Relaxed crystal structures

Mg3CdS4 (Pm-3m), relaxed in HSE06:
{"group": "Pm-3m", "cell": {"a": 5.276}, "sites": [["Cd", "1a", 0, 0, 0], ["Mg", "3c", 0, 0.5, 0.5], ["S", "1b", 0.5, 0.5, 0.5], ["S", "3d", 0.5, 0, 0]]}

HgS (P3121), relaxed in HSE06:
{"group": "P3_121", "cell": {"a": 4.41, "c": 9.722}, "sites": [["Hg", "3a", 0.7694, 0, "1/3"], ["S", "3b", 0.4462, 0, "5/6"]]}

MgHgS2 (R-3m), relaxed in HSE06:
{"group": "R-3m", "cell": {"a": 3.972, "c": 21.419}, "sites": [["Hg", "3a", 0, 0, 0], ["Mg", "3b", 0, 0, 0.5], ["S", "6c", 0, 0, 0.1078]]}

MgHgS2 (C2/m), relaxed in HSE06:
{"group": "C2/m", "cell": {"a": 7.014, "b": 3.847, "c": 6.923, "beta": 95.39}, "sites": [["Mg", "2a", 0, 0, 0], ["Hg", "2d", 0, 0.5, 0.5], ["S", "4i", 0.3503, 0, 0.1869]]}

MgHg5S6 (C2), relaxed in HSE06:
{"group": "C2", "cell": {"a": 7.025, "b": 4.474, "c": 19.471, "beta": 94.39}, "sites": [["Mg", "2a", 0, 0.3464, 0], ["Hg", "4c", 0.8488, 0.8472, 0.1605], ["Hg", "4c", 0.1049, 0.8484, 0.3316], ["Hg", "2b", 0, 0.2036, 0.5], ["S", "4c", 0.7387, 0.1658, 0.0701], ["S", "4c", 0.9713, 0.5171, 0.247], ["S", "4c", 0.2302, 0.1797, 0.4175]]}

Hg5CdS6 (C2), relaxed in HSE06:
{"group": "C2", "cell": {"a": 7.175, "b": 4.492, "c": 19.463, "beta": 93.79}, "sites": [["Cd", "2a", 0, 0.3464, 0], ["Hg", "4c", 0.8524, 0.8476, 0.1624], ["Hg", "4c", 0.1042, 0.8451, 0.3321], ["Hg", "2b", 0, 0.1927, 0.5], ["S", "4c", 0.7401, 0.1735, 0.0747], ["S", "4c", 0.9729, 0.5167, 0.2479], ["S", "4c", 0.2267, 0.175, 0.4174]]}

Hg2CdS3 (C2), relaxed in HSE06:
{"group": "C2", "cell": {"a": 6.97, "b": 4.555, "c": 9.742, "beta": 96.1}, "sites": [["Cd", "2a", 0, 0.3464, 0], ["Hg", "4c", 0.8713, 0.8522, 0.3277], ["S", "4c", 0.7461, 0.1743, 0.1521], ["S", "2b", 0, 0.524, 0.5]]}

Hg5CdS6 (Cm), relaxed in HSE06:
{"group": "Cm", "cell": {"a": 7.246, "b": 12.55, "c": 7.246, "beta": 109.47}, "sites": [["Cd", "2a", 0, 0, 0], ["Hg", "4b", 0.0001, 0.3333, 0.0005], ["Hg", "2a", 0.0001, 0.5, 0.4995], ["Hg", "4b", -0.0004, 0.1664, 0.4996], ["S", "2a", 0.3734, 0, 0.1244], ["S", "4b", 0.3755, 0.3341, 0.1245], ["S", "2a", 0.3753, 0.5, 0.6267], ["S", "4b", 0.375, 0.1668, 0.6249]]}

Hg5CdS6 (P31m), relaxed in HSE06:
{"group": "P31m", "cell": {"a": 7.251, "c": 6.826}, "sites": [["Cd", "1a", 0, 0, 0], ["Hg", "2b", "1/3", "2/3", -0.0008], ["Hg", "3c", 0.3331, 0, 0.5002], ["S", "1a", 0, 0, 0.3744], ["S", "2b", "1/3", "2/3", 0.3763], ["S", "3c", 0.332, 0, 0.8767]]}
